Relaxed structures from a DFT study of these cases:
- tricarbonyl(2,3-dimethylbutadiene)ruthenium adsorbed on a full inhibitor layer of pyridine (bound by pyridine → C5H4N* + ½ H2; 4.5 per nm²) on bare TiN(100)
- the reaction Ru(dmbd)(CO)3 → Ru(CO)3* + dmbd* (Ru(dmbd)(CO)3 = tricarbonyl(2,3-dimethylbutadiene)ruthenium) at a full inhibitor layer of pyridine (bound by pyridine → C5H4N* + ½ H2; 4.5 per nm²) on bare TiN(100)
- the reaction [C5H4N]* + Ru(dmbd)(CO)3 → [C5H4N]Ru(dmbd)(CO)2* + CO (Ru(dmbd)(CO)3 = tricarbonyl(2,3-dimethylbutadiene)ruthenium) at a full inhibitor layer of pyridine (bound by pyridine → C5H4N* + ½ H2; 4.5 per nm²) on bare TiN(100)
- tricarbonyl(2,3-dimethylbutadiene)ruthenium adsorbed on a full inhibitor layer of pyridine (bound by pyridine → C5H4N* + ½ H2; 4.5 per nm²), less one molecule per cell, on bare TiN(100)
- the reaction Ru(dmbd)(CO)3 → Ru(dmbd)(CO)2* + CO* (Ru(dmbd)(CO)3 = tricarbonyl(2,3-dimethylbutadiene)ruthenium) at a full inhibitor layer of pyridine (bound by pyridine → C5H4N* + ½ H2; 4.5 per nm²), less one molecule per cell, on bare TiN(100)
- the reaction [C5H4N]* + Ru(dmbd)(CO)3 → [C5H4N]Ru(dmbd)(CO)2* + CO (Ru(dmbd)(CO)3 = tricarbonyl(2,3-dimethylbutadiene)ruthenium) at a full inhibitor layer of pyridine (bound by pyridine → C5H4N* + ½ H2; 4.5 per nm²), less one molecule per cell, on bare TiN(100)

They can include metastable forms and reference structures, such as a clean host or a free molecule. Learned potentials proposed many of the starting structures, and made any amorphous part.

A slab (C35H28N87Ti80), relaxed in r2SCAN+rVV10 with the first 80 atoms held:
230
Lattice="13.3585 0 0 0 13.3585 0 0 0 25" pbc="T T F"
N 0 0 6
N 6.679 0 6
Ti 4.676 0.668 6
Ti 11.355 0.668 6
N 2.672 1.336 6
N 9.351 1.336 6
Ti 0.668 2.004 6
Ti 7.347 2.004 6
N 5.343 2.672 6
N 12.023 2.672 6
Ti 3.34 3.34 6
Ti 10.019 3.34 6
N 1.336 4.008 6
N 8.015 4.008 6
Ti 6.011 4.676 6
Ti 12.691 4.676 6
N 4.008 5.343 6
N 10.687 5.343 6
Ti 2.004 6.011 6
Ti 8.683 6.011 6
N 0 6.679 6
N 6.679 6.679 6
Ti 4.676 7.347 6
Ti 11.355 7.347 6
N 2.672 8.015 6
N 9.351 8.015 6
Ti 0.668 8.683 6
Ti 7.347 8.683 6
N 5.343 9.351 6
N 12.023 9.351 6
Ti 3.34 10.019 6
Ti 10.019 10.019 6
N 1.336 10.687 6
N 8.015 10.687 6
Ti 6.011 11.355 6
Ti 12.691 11.355 6
N 4.008 12.023 6
N 10.687 12.023 6
Ti 2.004 12.691 6
Ti 8.683 12.691 6
Ti 0 0 8.112
Ti 6.679 0 8.112
N 4.676 0.668 8.112
N 11.355 0.668 8.112
Ti 2.672 1.336 8.112
Ti 9.351 1.336 8.112
N 0.668 2.004 8.112
N 7.347 2.004 8.112
Ti 5.343 2.672 8.112
Ti 12.023 2.672 8.112
N 3.34 3.34 8.112
N 10.019 3.34 8.112
Ti 1.336 4.008 8.112
Ti 8.015 4.008 8.112
N 6.011 4.676 8.112
N 12.691 4.676 8.112
Ti 4.008 5.343 8.112
Ti 10.687 5.343 8.112
N 2.004 6.011 8.112
N 8.683 6.011 8.112
Ti 0 6.679 8.112
Ti 6.679 6.679 8.112
N 4.676 7.347 8.112
N 11.355 7.347 8.112
Ti 2.672 8.015 8.112
Ti 9.351 8.015 8.112
N 0.668 8.683 8.112
N 7.347 8.683 8.112
Ti 5.343 9.351 8.112
Ti 12.023 9.351 8.112
N 3.34 10.019 8.112
N 10.019 10.019 8.112
Ti 1.336 10.687 8.112
Ti 8.015 10.687 8.112
N 6.011 11.355 8.112
N 12.691 11.355 8.112
Ti 4.008 12.023 8.112
Ti 10.687 12.023 8.112
N 2.004 12.691 8.112
N 8.683 12.691 8.112
Ti 4.681 0.657 10.238
Ti 11.37 0.674 10.229
Ti 7.329 2.002 10.228
Ti 10.025 3.349 10.236
N 8.023 4.012 10.243
Ti 6.03 4.668 10.226
Ti 12.717 4.673 10.23
N 10.688 5.348 10.249
Ti 1.979 6.01 10.235
Ti 8.658 6.036 10.224
N 6.671 6.676 10.244
N 13.354 6.677 10.241
Ti 4.674 7.339 10.238
Ti 11.355 7.346 10.234
N 2.677 8.007 10.247
N 9.354 8.026 10.25
Ti 0.682 8.647 10.207
Ti 7.353 8.679 10.242
N 12.016 9.354 10.239
Ti 3.345 10.012 10.23
Ti 9.986 10.043 10.223
N 1.333 10.689 10.234
Ti 6.026 11.375 10.249
Ti 12.666 11.377 10.215
N 4.009 12.017 10.248
N 10.68 12.034 10.245
Ti 2.007 12.727 10.231
Ti 8.68 12.673 10.242
N 6.684 0.001 10.257
N 13.356 0.001 10.253
N 2.673 1.332 10.26
N 9.351 1.337 10.253
Ti 0.658 1.992 10.256
N 5.337 2.668 10.25
N 12.028 2.679 10.252
Ti 3.328 3.303 10.256
N 1.34 3.995 10.26
N 4.002 5.329 10.256
N 5.345 9.353 10.257
N 8.004 10.685 10.26
N 4.688 0.66 12.237
Ti 9.359 1.349 12.241
Ti 4 5.332 12.241
Ti 10.692 5.358 12.236
Ti 5.328 9.339 12.25
Ti 12.021 9.353 12.215
Ti 1.342 10.682 12.206
N 11.342 0.708 12.294
N 0.687 1.962 12.318
N 7.392 2.04 12.266
Ti 8.031 4.028 12.349
N 5.984 4.647 12.289
N 12.68 4.719 12.283
N 2.016 5.975 12.305
N 8.719 6.042 12.27
N 7.307 8.648 12.289
N 0.651 8.721 12.256
N 10.046 10.044 12.291
N 12.706 11.317 12.267
N 1.96 12.66 12.291
Ti 6.691 0.016 12.44
Ti 5.347 2.668 12.365
Ti 12.019 2.689 12.425
N 3.339 3.329 12.444
N 10.025 3.354 12.416
Ti 1.331 3.987 12.383
Ti 0.004 6.699 12.411
Ti 6.664 6.661 12.414
N 4.668 7.332 12.415
N 11.354 7.358 12.411
Ti 2.663 8.006 12.358
Ti 9.357 8.036 12.362
N 3.328 10.014 12.402
Ti 7.991 10.676 12.438
N 6.009 11.347 12.429
Ti 4.003 12.002 12.354
Ti 10.673 12.02 12.412
N 8.683 12.701 12.418
Ti 13.329 13.34 12.38
Ti 2.685 1.304 12.451
N 5.77 2.079 14.424
N 7.808 4.752 14.417
N 1.963 7.734 14.434
N 9.067 8.725 14.442
N 3.663 12.592 14.408
C 3.136 0.495 14.489
C 6.471 0.899 14.467
C 12.751 3.089 14.471
N 0.622 3.703 14.456
C 7.065 5.908 14.458
C 0.708 7.177 14.456
C 8.259 9.837 14.472
C 11.411 12.32 14.453
N 12.641 12.921 14.454
H 4.378 10.888 15.322
H 8.934 3.328 15.396
H 4.972 3.713 15.397
H 10.153 7.292 15.45
H 3.57 8.538 15.447
H 0.891 0.275 15.515
C 5.533 2.791 15.529
C 8.343 4.231 15.525
H 2.185 4.573 15.486
C 3.964 11.878 15.498
C 1.227 4.068 15.59
C 2.57 8.125 15.56
C 9.504 8.156 15.568
C 13.294 13.138 15.599
C 7.003 0.517 15.704
C 12.168 2.837 15.717
C 6.784 6.448 15.715
H 12.45 6.605 15.743
C 0.077 7.059 15.699
C 7.762 10.229 15.721
H 9.889 11.474 15.695
C 10.861 11.948 15.682
C 2.991 1.032 15.773
H 11.212 2.324 15.753
H 6.182 7.35 15.775
H 7.046 11.043 15.765
H 7.623 12.989 15.754
H 2.606 2.04 15.877
C 5.987 2.403 16.777
C 0.677 3.834 16.84
C 8.143 4.786 16.779
C 1.971 8.026 16.804
C 9.134 8.606 16.825
C 3.783 12.366 16.779
C 12.794 12.759 16.833
C 3.302 0.305 16.913
C 6.76 1.252 16.858
C 12.801 3.197 16.901
C 7.317 5.897 16.876
C 0.689 7.489 16.869
C 8.2 9.631 16.899
C 11.548 12.148 16.874
H 5.765 3.011 17.644
H 8.598 4.33 17.65
H 4.033 11.754 17.636
H 1.206 4.15 17.73
H 9.528 8.122 17.71
H 2.493 8.368 17.688
H 0.019 12.946 17.727
H 7.172 0.933 17.811
H 7.111 6.347 17.842
H 0.18 7.401 17.824
H 11.118 11.827 17.818
H 3.173 0.745 17.897
H 12.341 2.982 17.86
H 7.831 9.972 17.861
